Relaxed point defects in Cu2InScO4 (P2/m)

Each is one defect in a periodic cell, named by the atoms that it adds and removes. Nearby atoms may have rearranged, and its site needn't be the most stable one. Unless it was free, the lattice is the bulk crystal's, which may come from another functional.

One O vacancy (Cu16In8O31Sc8, charge +2), relaxed in r2SCAN:
63
Lattice="-3.7904 6.5222 -5.7392 -3.7904 -6.5222 -5.7392 -11.3315 0 -0.0305" pbc="T T T"
O -16.031 -1.632 -9.672
O -10.33 -1.648 -9.653
O -13.29 0 -9.67
O -16.024 1.639 -9.675
O -10.329 1.653 -9.649
In -11.342 0.001 -8.675
Sc -14.15 -1.641 -8.582
In -16.893 0.002 -8.592
Sc -14.148 1.642 -8.58
Sc -8.629 -1.807 -8.419
Sc -8.627 1.804 -8.418
O -6.702 -1.542 -7.654
O -9.337 -0.001 -7.659
O -6.698 1.544 -7.653
O -15.108 -3.27 -7.586
O -12.285 -1.635 -7.591
O -15.033 0 -7.568
O -12.285 1.636 -7.593
O -15.112 3.26 -7.582
O -9.484 3.377 -7.551
O -9.49 -3.374 -7.546
Cu -12.303 -4.904 -5.75
Cu -12.282 -1.615 -5.763
Cu -6.702 -1.517 -5.805
Cu -9.354 -0.006 -5.803
Cu -6.689 1.52 -5.804
Cu -12.308 1.613 -5.767
Cu -6.656 -4.85 -5.732
Cu -3.797 -3.365 -5.723
Cu -9.503 -3.327 -5.728
Cu -15.07 0.01 -5.75
Cu -9.483 3.336 -5.733
Cu -3.817 3.296 -5.719
Cu -12.344 4.937 -5.746
Cu -6.664 4.853 -5.736
O -6.609 -1.615 -3.977
O -9.5 -0.002 -3.971
O -6.608 1.616 -3.974
O -9.523 -3.263 -3.916
O -3.865 -3.315 -3.893
O -12.287 -1.616 -3.936
O -3.805 0.002 -3.905
O -12.295 1.619 -3.941
O -9.521 3.267 -3.922
O -3.871 3.306 -3.887
In -1.91 -3.254 -2.872
In -7.603 -3.224 -2.931
Sc -10.434 -1.62 -2.925
Sc -4.742 -1.584 -2.939
In -7.586 0 -2.889
Sc -10.436 1.621 -2.949
Sc -4.742 1.585 -2.931
In -7.602 3.23 -2.937
In -1.912 3.257 -2.872
In -1.899 0.001 -2.782
O -11.288 0.001 -1.852
O -5.644 -0.001 -1.863
O -2.921 -1.657 -1.821
O -8.573 -1.616 -1.832
O -8.572 1.623 -1.837
O -2.918 1.659 -1.816
Cu -10.373 0.086 -0.215
Cu -5.657 0 -0.025

One Sc vacancy (Cu16In8O32Sc7, charge -3), relaxed in r2SCAN:
63
Lattice="-3.7904 6.5222 -5.7392 -3.7904 -6.5222 -5.7392 -11.3315 0 -0.0305" pbc="T T T"
O -7.476 -0.287 -9.767
O -10.384 -1.659 -9.681
O -16.02 -1.621 -9.682
O -13.282 -0.008 -9.654
O -16.001 1.632 -9.707
O -10.577 1.632 -9.733
In -11.327 -3.245 -8.6
Sc -14.184 -1.615 -8.635
Sc -8.517 -1.549 -8.619
In -11.281 0.038 -8.617
In -5.754 0.038 -8.624
Sc -14.183 1.632 -8.634
In -11.28 3.227 -8.616
In -5.753 3.227 -8.623
O -15.101 -3.271 -7.642
O -9.411 -3.299 -7.574
O -6.649 -1.658 -7.558
O -12.346 -1.621 -7.592
O -15.085 -0.008 -7.615
O -12.365 1.632 -7.563
O -15.084 3.272 -7.615
O -9.558 -0.282 -7.472
O -6.46 1.632 -7.509
O -9.557 3.547 -7.472
Cu -12.257 -4.891 -5.774
Cu -6.767 -4.892 -5.779
Cu -15.035 -3.103 -5.835
Cu -12.293 -1.63 -5.767
Cu -3.821 0.011 -5.755
Cu -12.316 1.631 -5.757
Cu -3.82 3.254 -5.755
Cu -12.294 4.892 -5.767
Cu -15.037 6.365 -5.835
Cu -9.423 -6.509 -5.744
Cu -9.422 -3.271 -5.745
Cu -6.622 -1.63 -5.75
Cu -9.536 -0.149 -5.696
Cu -6.483 1.632 -5.725
Cu -9.537 3.413 -5.696
Cu -6.622 4.893 -5.75
O -3.685 -2.974 -4.028
O -9.491 -3.251 -3.915
O -12.23 -1.638 -3.943
O -6.594 -1.6 -3.942
O -9.474 0.013 -3.888
O -3.833 0.041 -3.926
O -12.246 1.632 -3.943
O -6.599 1.631 -3.907
O -3.833 3.222 -3.926
O -9.475 3.25 -3.888
Sc -4.726 -1.71 -2.881
Sc -10.393 -1.643 -2.898
In -7.536 -0.016 -2.859
In -1.917 -0.017 -2.902
Sc -10.392 1.631 -2.895
Sc -4.727 1.632 -2.881
In -1.917 3.28 -2.902
O -8.557 -1.639 -1.852
O -11.311 0.012 -1.903
O -2.855 1.632 -1.857
O -2.859 -1.6 -1.818
O -5.621 0.041 -1.834
O -8.538 1.631 -1.848

One In vacancy (Cu16In7O32Sc8, charge -3), relaxed in r2SCAN:
63
Lattice="-3.7904 6.5222 -5.7392 -3.7904 -6.5222 -5.7392 -11.3315 0 -0.0305" pbc="T T T"
O -15.9 -1.788 -9.751
O -15.906 1.787 -9.753
O -10.387 -1.643 -9.668
O -13.256 -0.002 -9.684
O -7.857 0.001 -9.738
O -10.386 1.642 -9.668
In -11.351 -3.25 -8.625
In -17.015 -3.159 -8.643
Sc -14.265 -1.572 -8.623
Sc -8.436 -1.571 -8.626
In -11.351 0 -8.627
Sc -14.267 1.572 -8.63
Sc -8.435 1.572 -8.625
In -17.017 3.158 -8.641
In -11.351 3.25 -8.627
O -15.072 -3.289 -7.587
O -9.448 -3.281 -7.585
O -12.314 -1.642 -7.583
O -9.446 0 -7.57
O -12.316 1.641 -7.588
O -15.072 3.289 -7.588
O -9.45 3.283 -7.585
O -6.798 -1.789 -7.502
O -14.844 0.002 -7.514
O -6.799 1.788 -7.499
Cu -6.61 -4.884 -5.752
Cu -12.263 -4.833 -5.788
Cu -15.121 -3.263 -5.772
Cu -9.453 -3.26 -5.757
Cu -12.29 -1.635 -5.76
Cu -9.485 -0.003 -5.754
Cu -12.297 1.637 -5.764
Cu -9.458 3.263 -5.757
Cu -12.243 4.829 -5.787
Cu -6.623 4.884 -5.752
Cu -6.662 -1.692 -5.727
Cu -15.021 0.01 -5.735
Cu -6.655 1.694 -5.724
Cu -3.792 3.259 -5.742
O -9.462 -3.241 -3.929
O -3.839 -3.233 -3.926
O -12.266 -1.635 -3.934
O -6.568 -1.616 -3.908
O -9.495 -0.001 -3.934
O -3.836 0.001 -3.884
O -12.268 1.635 -3.938
O -6.566 1.616 -3.905
O -9.461 3.241 -3.929
O -3.839 3.233 -3.927
Sc -10.404 -1.655 -2.919
Sc -4.716 -1.656 -2.855
In -13.225 0 -2.902
In -7.561 0 -2.887
Sc -10.405 1.657 -2.923
Sc -4.714 1.656 -2.853
O -8.552 -1.617 -1.866
O -11.283 0.002 -1.89
O -8.555 1.615 -1.868
O -2.854 -1.635 -1.839
O -5.626 0 -1.841
O -2.852 1.635 -1.839
Cu -5.637 -0.004 -0.021
Cu -0.093 0.015 -0.039

One interstitial O atom (Cu16In8O33Sc8, charge -2), relaxed in r2SCAN:
65
Lattice="-3.7904 6.5222 -5.7392 -3.7904 -6.5222 -5.7392 -11.3315 0 -0.0305" pbc="T T T"
Cu -18.845 0.049 -11.419
O -10.334 -1.679 -9.721
O -16.019 -1.592 -9.668
O -13.321 -0.016 -9.668
O -10.371 1.66 -9.654
O -7.609 0.008 -9.569
O -15.909 1.407 -9.639
In -11.356 -0.005 -8.747
In -11.343 -3.262 -8.578
Sc -14.183 -1.643 -8.553
Sc -8.523 -1.624 -8.596
Sc -14.191 1.622 -8.574
In -11.362 3.26 -8.561
In -5.668 -0.009 -8.499
Sc -8.53 1.645 -8.534
O -15.16 3.258 -7.651
O -15.182 -3.263 -7.643
O -9.409 -3.262 -7.552
O -6.666 -1.682 -7.572
O -12.269 -1.574 -7.641
O -9.471 -0.032 -7.59
O -12.303 1.586 -7.58
O -6.615 1.73 -7.637
O -15.048 -0.038 -7.495
O -9.47 3.259 -7.476
Cu -9.697 -6.478 -5.762
Cu -12.229 -5.02 -5.767
Cu -12.227 -1.511 -5.768
Cu -9.701 -0.055 -5.761
Cu -12.201 1.385 -5.755
Cu -6.517 1.832 -5.81
Cu -3.979 3.255 -5.793
Cu -6.517 4.687 -5.813
Cu -12.202 5.135 -5.755
Cu -6.496 -4.673 -5.746
Cu -9.463 -3.261 -5.718
Cu -3.946 -3.266 -5.737
Cu -6.499 -1.855 -5.746
Cu -15.059 -0.041 -5.68
Cu -9.506 3.261 -5.668
O -13.261 -3.262 -5.461
O -6.544 1.675 -3.98
O -3.866 3.258 -3.952
O -9.488 -3.264 -3.884
O -4.121 -3.265 -3.873
O -6.581 -1.665 -3.917
O -12.118 -1.412 -3.901
O -9.532 0.011 -3.927
O -12.228 1.588 -3.929
O -9.492 3.258 -3.856
O -3.818 -0.011 -3.829
In -13.23 -3.264 -3.359
In -7.565 0 -3.008
In -13.233 3.259 -3.028
Sc -4.733 1.62 -2.854
Sc -4.74 -1.65 -2.798
Sc -10.401 -1.628 -2.833
In -1.877 0.005 -2.761
Sc -10.392 1.638 -2.811
O -2.825 -1.735 -1.901
O -5.681 0.026 -1.852
O -8.478 1.57 -1.901
O -8.513 -1.59 -1.84
O -11.259 0.034 -1.756
O -2.875 1.677 -1.832

One interstitial Sc atom (Cu16In8O32Sc9, charge +3), loosely relaxed in r2SCAN:
65
Lattice="-3.7904 6.5222 -5.7392 -3.7904 -6.5222 -5.7392 -11.3315 0 -0.0305" pbc="T T T"
O -16.061 -1.628 -9.683
O -13.277 0.014 -9.667
O -7.613 0.004 -9.651
O -10.371 1.61 -9.651
O -10.443 -1.638 -9.612
O -16.026 1.593 -9.618
Sc -14.184 -1.64 -8.795
In -5.68 -3.246 -8.58
Sc -8.531 -1.634 -8.648
In -11.385 -0.009 -8.566
In -5.678 -0.025 -8.556
Sc -14.175 1.608 -8.584
Sc -8.544 1.577 -8.594
In -5.678 3.242 -8.569
In -11.34 3.251 -8.623
In -11.384 -3.263 -8.55
O -9.412 -3.267 -7.56
O -6.693 -1.638 -7.554
O -9.416 -0.001 -7.565
O -6.689 1.641 -7.563
O -9.361 3.245 -7.61
O -15.097 3.3 -7.607
O -15.034 -3.175 -7.498
O -15.019 -0.119 -7.451
O -12.325 1.641 -7.544
O -12.476 -1.634 -7.402
Cu -4.141 -3.975 -5.783
Cu -11.393 -1.623 -5.784
Cu -4.174 0.761 -5.773
Cu -9.388 3.276 -5.77
Cu -12.318 4.897 -5.771
Cu -9.401 6.506 -5.767
Cu -3.806 -6.495 -5.737
Cu -12.293 -4.963 -5.711
Cu -6.573 -4.916 -5.734
Cu -9.463 -3.236 -5.732
Cu -6.666 -1.637 -5.732
Cu -9.461 -0.031 -5.737
Cu -12.288 1.681 -5.719
Cu -6.583 1.678 -5.732
Cu -3.828 3.25 -5.746
Cu -6.709 4.877 -5.714
Sc -14.162 -1.596 -5.549
O -12.492 -1.624 -4.165
O -3.693 -3.048 -4.149
O -3.699 -0.185 -4.137
O -9.505 -3.289 -3.912
O -6.571 -1.634 -3.914
O -9.5 0.013 -3.919
O -12.239 1.648 -3.891
O -6.582 1.647 -3.909
O -9.475 3.237 -3.932
O -3.829 3.255 -3.921
Sc -10.349 -1.634 -2.892
In -7.549 0.002 -2.884
Sc -10.384 1.64 -2.857
Sc -4.749 1.673 -2.857
Sc -4.734 -1.632 -2.824
In -1.882 0.017 -2.806
O -8.549 -1.635 -1.857
O -11.296 -0.043 -1.86
O -5.573 0.013 -1.868
O -2.864 -1.635 -1.817
O -8.539 1.606 -1.8
O -2.896 1.624 -1.825

One interstitial In atom (Cu16In9O32Sc8, charge +3), loosely relaxed in r2SCAN:
65
Lattice="-3.7904 6.5222 -5.7392 -3.7904 -6.5222 -5.7392 -11.3315 0 -0.0305" pbc="T T T"
O -16.038 -1.632 -9.697
O -10.391 -1.632 -9.651
O -13.281 0 -9.669
O -16.055 1.647 -9.677
O -10.342 1.639 -9.652
O -7.634 0.017 -9.643
Sc -14.185 -1.633 -8.764
In -17.025 -0.011 -8.666
Sc -14.173 1.637 -8.67
Sc -8.522 -1.633 -8.615
In -11.351 0.009 -8.633
Sc -8.53 1.598 -8.562
In -5.66 3.221 -8.477
O -15.092 -3.273 -7.587
O -9.429 -3.25 -7.563
O -12.341 -1.632 -7.553
O -6.659 -1.633 -7.571
O -15.092 0.01 -7.584
O -9.429 -0.013 -7.565
O -12.338 1.631 -7.594
O -9.416 3.238 -7.569
O -15.065 3.255 -7.569
O -6.668 1.603 -7.537
Cu -12.329 -4.888 -5.765
Cu -4.014 -3.764 -5.773
Cu -11.739 -1.631 -5.784
Cu -4.016 0.503 -5.769
Cu -12.328 1.623 -5.766
Cu -9.463 3.325 -5.751
Cu -12.235 4.893 -5.779
Cu -9.466 6.458 -5.75
Cu -3.812 -6.423 -5.719
Cu -6.509 -4.875 -5.725
Cu -9.519 -3.16 -5.746
Cu -6.579 -1.632 -5.747
Cu -9.518 -0.105 -5.748
Cu -6.51 1.614 -5.725
Cu -3.814 3.159 -5.72
Cu -6.669 4.89 -5.727
In -14.185 -1.628 -5.423
O -3.774 -3.207 -3.951
O -12.328 -1.631 -3.963
O -9.514 -3.237 -3.93
O -6.536 -1.632 -3.923
O -3.774 -0.056 -3.948
O -9.514 -0.03 -3.932
O -12.264 1.611 -3.939
O -6.551 1.619 -3.912
O -3.844 3.24 -3.904
O -9.49 3.257 -3.931
In -7.561 -3.261 -2.905
In -7.562 -0.003 -2.905
Sc -10.382 1.618 -2.931
In -7.56 3.249 -2.892
In -13.235 3.269 -2.93
Sc -10.363 -1.633 -2.836
Sc -4.74 1.661 -2.82
Sc -4.779 -1.632 -2.714
In -1.868 0.038 -2.735
O -8.522 -1.632 -1.856
O -8.548 1.626 -1.854
O -2.866 -1.632 -1.814
O -11.272 0.003 -1.83
O -5.626 0.02 -1.829
O -2.876 1.657 -1.797

One interstitial In atom (Cu16In9O32Sc8, charge +1), relaxed in r2SCAN:
65
Lattice="-3.7904 6.5222 -5.7392 -3.7904 -6.5222 -5.7392 -11.3315 0 -0.0305" pbc="T T T"
Cu -18.842 0.005 -11.492
O -16.07 -1.604 -9.664
O -13.319 0.046 -9.705
O -16.067 1.603 -9.681
O -10.379 1.66 -9.651
O -10.389 -1.673 -9.644
O -7.587 0.014 -9.643
Sc -14.188 -1.635 -8.691
Sc -8.51 -1.636 -8.656
In -11.355 0.005 -8.688
Sc -14.168 1.6 -8.551
Sc -8.52 1.625 -8.615
In -5.72 3.261 -8.578
In -11.359 -3.26 -8.535
In -5.696 -0.006 -8.515
In -11.337 3.262 -8.527
O -15.073 -3.263 -7.621
O -9.271 -3.262 -7.589
O -12.403 -1.511 -7.601
O -15.072 -0.009 -7.576
O -9.427 -0.009 -7.613
O -12.327 1.608 -7.561
O -15.095 3.259 -7.623
O -9.391 3.262 -7.565
O -6.672 -1.652 -7.546
O -6.687 1.642 -7.539
Cu -12.704 -5.447 -5.768
Cu -15.098 -3.264 -5.788
Cu -8.738 -3.257 -5.752
Cu -12.643 -1.116 -5.759
Cu -15.023 -0.008 -5.752
Cu -9.473 -0.03 -5.789
Cu -15.096 3.257 -5.794
Cu -6.653 -4.804 -5.727
Cu -6.653 -1.721 -5.729
Cu -12.354 1.535 -5.741
Cu -6.681 1.732 -5.721
Cu -9.34 3.263 -5.74
Cu -6.68 4.788 -5.722
Cu -12.352 4.981 -5.738
In -11.281 -3.308 -5.56
O -9.528 -0.048 -3.967
O -9.445 -3.26 -3.928
O -3.826 -3.262 -3.927
O -6.588 -1.66 -3.913
O -12.272 -1.606 -3.936
O -3.792 -0.016 -3.904
O -12.281 1.6 -3.927
O -6.598 1.673 -3.902
O -9.459 3.261 -3.918
O -3.791 3.26 -3.948
Sc -10.4 1.631 -2.954
Sc -4.729 -1.625 -2.878
In -7.566 -0.007 -2.947
Sc -4.718 1.632 -2.915
In -13.224 3.258 -2.899
Sc -10.379 -1.606 -2.826
In -1.905 0.003 -2.775
O -5.638 0.009 -1.874
O -8.619 1.51 -1.865
O -8.54 -1.61 -1.818
O -2.897 -1.645 -1.8
O -11.286 0.005 -1.837
O -2.881 1.648 -1.805
Cu -5.687 0.024 -0.049

Cu in place of one Sc atom (Cu17In8O32Sc7, charge -2), loosely relaxed in r2SCAN:
64
Lattice="-3.7904 6.5222 -5.7392 -3.7904 -6.5222 -5.7392 -11.3315 0 -0.0305" pbc="T T T"
O -16.023 -1.627 -9.68
O -10.38 -1.646 -9.672
O -7.525 -0.158 -9.727
O -13.278 -0.001 -9.657
O -16.008 1.633 -9.693
O -10.406 1.636 -9.671
In -11.336 -3.254 -8.617
Sc -14.185 -1.617 -8.628
Sc -8.514 -1.55 -8.622
In -11.304 0.034 -8.621
In -5.73 0.021 -8.621
Sc -14.184 1.633 -8.632
Cu -8.53 1.637 -8.588
In -11.312 3.233 -8.622
In -5.735 3.24 -8.617
O -15.094 -3.264 -7.623
O -9.417 -3.273 -7.584
O -12.331 -1.619 -7.592
O -6.658 -1.649 -7.56
O -15.093 0.001 -7.606
O -12.363 1.632 -7.57
O -6.625 1.628 -7.569
O -15.094 3.267 -7.609
O -9.478 -0.11 -7.532
O -9.509 3.414 -7.518
Cu -12.283 -4.89 -5.769
Cu -9.43 -3.263 -5.755
Cu -15.08 -3.199 -5.799
Cu -12.289 -1.629 -5.767
Cu -12.302 1.632 -5.756
Cu -6.574 1.629 -5.756
Cu -12.289 4.891 -5.767
Cu -15.05 6.435 -5.812
Cu -9.432 -6.518 -5.75
Cu -6.672 -4.889 -5.744
Cu -6.626 -1.63 -5.747
Cu -9.494 -0.056 -5.729
Cu -3.821 0.005 -5.745
Cu -3.814 3.259 -5.747
Cu -9.528 3.352 -5.722
Cu -6.629 4.894 -5.747
O -3.764 -3.142 -3.968
O -9.488 -3.257 -3.924
O -12.246 -1.636 -3.942
O -6.592 -1.608 -3.933
O -9.484 0.006 -3.905
O -3.832 0.019 -3.916
O -12.25 1.633 -3.937
O -6.589 1.633 -3.927
O -3.829 3.24 -3.916
O -9.487 3.263 -3.9
Sc -4.729 -1.704 -2.88
Sc -10.398 -1.64 -2.901
In -7.545 0 -2.875
In -1.913 -0.009 -2.882
Sc -10.393 1.634 -2.895
Sc -4.729 1.632 -2.877
In -1.912 3.274 -2.881
O -8.553 -1.632 -1.855
O -11.301 0.005 -1.893
O -2.87 -1.61 -1.822
O -5.627 0.021 -1.841
O -8.54 1.633 -1.849
O -2.865 1.632 -1.835

Cu in place of one In atom (Cu17In7O32Sc8, charge -2), loosely relaxed in r2SCAN:
64
Lattice="-3.7904 6.5222 -5.7392 -3.7904 -6.5222 -5.7392 -11.3315 0 -0.0305" pbc="T T T"
O -16.013 -1.644 -9.684
O -10.383 -1.641 -9.665
O -13.272 -0.002 -9.682
O -7.817 -0.002 -9.727
O -16.009 1.646 -9.689
O -10.38 1.637 -9.661
In -11.352 -3.251 -8.626
In -17.018 -3.203 -8.643
Sc -14.249 -1.587 -8.628
Sc -8.457 -1.583 -8.623
Cu -16.993 -0.003 -8.625
In -11.351 -0.003 -8.626
Sc -14.247 1.586 -8.63
Sc -8.452 1.58 -8.622
In -17.015 3.199 -8.643
In -11.351 3.249 -8.625
O -15.079 -3.277 -7.593
O -9.431 -3.273 -7.585
O -12.323 -1.64 -7.588
O -6.691 -1.645 -7.569
O -9.433 -0.003 -7.567
O -12.322 1.636 -7.589
O -6.684 1.636 -7.569
O -15.077 3.277 -7.592
O -9.429 3.271 -7.585
O -14.889 0.002 -7.524
Cu -12.267 -4.884 -5.756
Cu -9.458 -3.261 -5.756
Cu -12.303 -1.64 -5.765
Cu -6.652 -1.64 -5.762
Cu -12.308 1.636 -5.765
Cu -6.639 1.637 -5.761
Cu -9.457 3.261 -5.757
Cu -12.268 4.882 -5.753
Cu -6.604 -4.885 -5.746
Cu -3.793 -3.263 -5.74
Cu -15.023 0.011 -5.733
Cu -9.459 -0.002 -5.748
Cu -3.792 3.26 -5.74
Cu -6.617 4.88 -5.75
O -9.481 -3.25 -3.928
O -3.836 -3.249 -3.918
O -12.258 -1.64 -3.938
O -6.582 -1.626 -3.931
O -9.491 0 -3.925
O -3.831 -0.001 -3.885
O -12.259 1.638 -3.939
O -6.582 1.623 -3.929
O -9.484 3.25 -3.928
O -3.838 3.242 -3.917
Sc -10.395 -1.65 -2.905
Sc -4.729 -1.649 -2.869
In -7.56 -0.002 -2.887
In -1.896 -0.002 -2.87
Sc -10.397 1.649 -2.906
Sc -4.728 1.647 -2.865
O -11.291 0 -1.888
O -8.541 -1.625 -1.845
O -2.866 -1.644 -1.837
O -5.634 -0.002 -1.846
O -8.542 1.623 -1.848
O -2.864 1.638 -1.833
Cu -5.668 -0.002 -0.023
Cu -0.1 0.005 -0.039

Sc in place of one Cu atom (Cu15In8O32Sc9, charge +2), loosely relaxed in r2SCAN:
64
Lattice="-3.7904 6.5222 -5.7392 -3.7904 -6.5222 -5.7392 -11.3315 0 -0.0305" pbc="T T T"
O -16.18 1.565 -9.869
O -7.46 0.092 -9.802
O -13.252 -0.012 -9.705
O -10.338 1.644 -9.652
O -16.012 -1.6 -9.648
O -10.374 -1.647 -9.637
Sc -14.165 1.642 -8.771
Sc -8.486 -1.619 -8.665
Sc -14.132 -1.604 -8.621
In -11.323 0.013 -8.625
Sc -8.485 1.652 -8.622
In -11.318 3.265 -8.582
In -11.337 -3.26 -8.457
In -5.649 0.005 -8.439
O -15.08 3.23 -7.661
O -15.041 -3.281 -7.623
O -9.352 -3.222 -7.582
O -6.666 -1.639 -7.557
O -9.345 0.009 -7.628
O -15.016 0.059 -7.611
O -12.363 1.635 -7.62
O -9.361 3.275 -7.583
O -12.313 -1.587 -7.528
O -6.647 1.672 -7.543
Sc -13.47 -5.508 -5.783
Cu -15.118 -3.197 -5.812
Cu -9.306 -3.135 -5.754
Cu -14.992 0.041 -5.771
Cu -9.356 -0.049 -5.789
Cu -12.373 1.549 -5.791
Cu -15.146 3.312 -5.823
Cu -9.309 3.283 -5.751
Cu -4.368 5.97 -5.76
Cu -9.368 6.467 -5.785
Cu -6.604 -4.877 -5.733
Cu -6.7 -1.658 -5.724
Cu -12.287 -1.441 -5.706
Cu -6.702 1.707 -5.704
Cu -6.608 4.848 -5.719
Cu -12.255 4.897 -5.717
O -3.787 -3.243 -3.968
O -12.255 1.611 -3.958
O -3.793 3.278 -3.961
O -9.449 -3.203 -3.93
O -6.584 -1.623 -3.902
O -12.207 -1.546 -3.876
O -9.45 -0.01 -3.947
O -3.78 0.019 -3.914
O -6.625 1.677 -3.866
O -9.405 3.291 -3.915
Sc -10.368 1.66 -3.109
In -13.206 -3.246 -2.935
Sc -10.354 -1.622 -2.883
Sc -4.71 -1.598 -2.902
In -7.543 0.021 -2.859
Sc -4.707 1.65 -2.909
In -13.21 3.27 -2.91
In -1.873 0.029 -2.789
O -5.597 0.019 -1.864
O -8.519 -1.603 -1.784
O -2.854 -1.637 -1.807
O -2.855 1.661 -1.817
O -11.092 0.118 -1.676
O -8.655 1.588 -1.678

In in place of one Cu atom (Cu15In9O32Sc8, charge +2), loosely relaxed in r2SCAN:
64
Lattice="-3.7904 6.5222 -5.7392 -3.7904 -6.5222 -5.7392 -11.3315 0 -0.0305" pbc="T T T"
O -10.383 -1.65 -9.684
O -16.062 -1.616 -9.652
O -13.304 -0.013 -9.677
O -7.575 0.021 -9.653
O -16.063 1.592 -9.683
O -10.343 1.626 -9.649
Sc -8.532 -1.664 -8.653
In -11.355 -0.018 -8.659
In -11.356 -3.258 -8.598
Sc -14.179 -1.629 -8.631
Sc -14.174 1.617 -8.62
In -11.362 3.254 -8.614
In -5.693 3.256 -8.596
In -5.677 -0.023 -8.458
Sc -8.544 1.626 -8.493
O -15.084 -3.318 -7.614
O -9.422 -3.26 -7.578
O -6.699 -1.667 -7.55
O -12.34 -1.635 -7.572
O -15.058 -0.013 -7.569
O -9.42 -0.042 -7.605
O -12.326 1.612 -7.606
O -15.088 3.245 -7.612
O -9.424 3.276 -7.583
O -6.659 1.643 -7.534
In -14.613 -5.843 -5.778
Cu -12.2 -4.903 -5.761
Cu -9.468 -3.259 -5.756
Cu -3.818 -3.263 -5.764
Cu -12.302 -1.612 -5.751
Cu -9.44 -0.058 -5.785
Cu -12.355 1.595 -5.789
Cu -15.12 3.171 -5.785
Cu -9.393 3.292 -5.767
Cu -6.714 4.828 -5.761
Cu -9.484 6.514 -5.76
Cu -6.602 -4.882 -5.727
Cu -6.676 -1.668 -5.73
Cu -15.081 0.001 -5.747
Cu -6.638 1.676 -5.71
Cu -12.341 4.944 -5.733
O -9.48 -0.038 -3.962
O -12.298 1.615 -3.971
O -9.502 -3.275 -3.933
O -3.829 -3.313 -3.946
O -12.263 -1.629 -3.928
O -6.605 -1.65 -3.915
O -3.838 -0.007 -3.9
O -6.612 1.63 -3.89
O -3.838 3.238 -3.929
O -9.477 3.289 -3.948
Sc -10.401 1.631 -3.144
Sc -10.4 -1.663 -2.928
Sc -4.745 -1.626 -2.891
In -7.57 -0.016 -2.881
Sc -4.739 1.621 -2.872
In -1.919 3.246 -2.875
In -1.919 -0.011 -2.847
O -11.282 0.03 -1.879
O -2.903 -1.653 -1.842
O -8.577 -1.623 -1.814
O -5.646 -0.012 -1.842
O -8.606 1.61 -1.834
O -2.876 1.621 -1.805
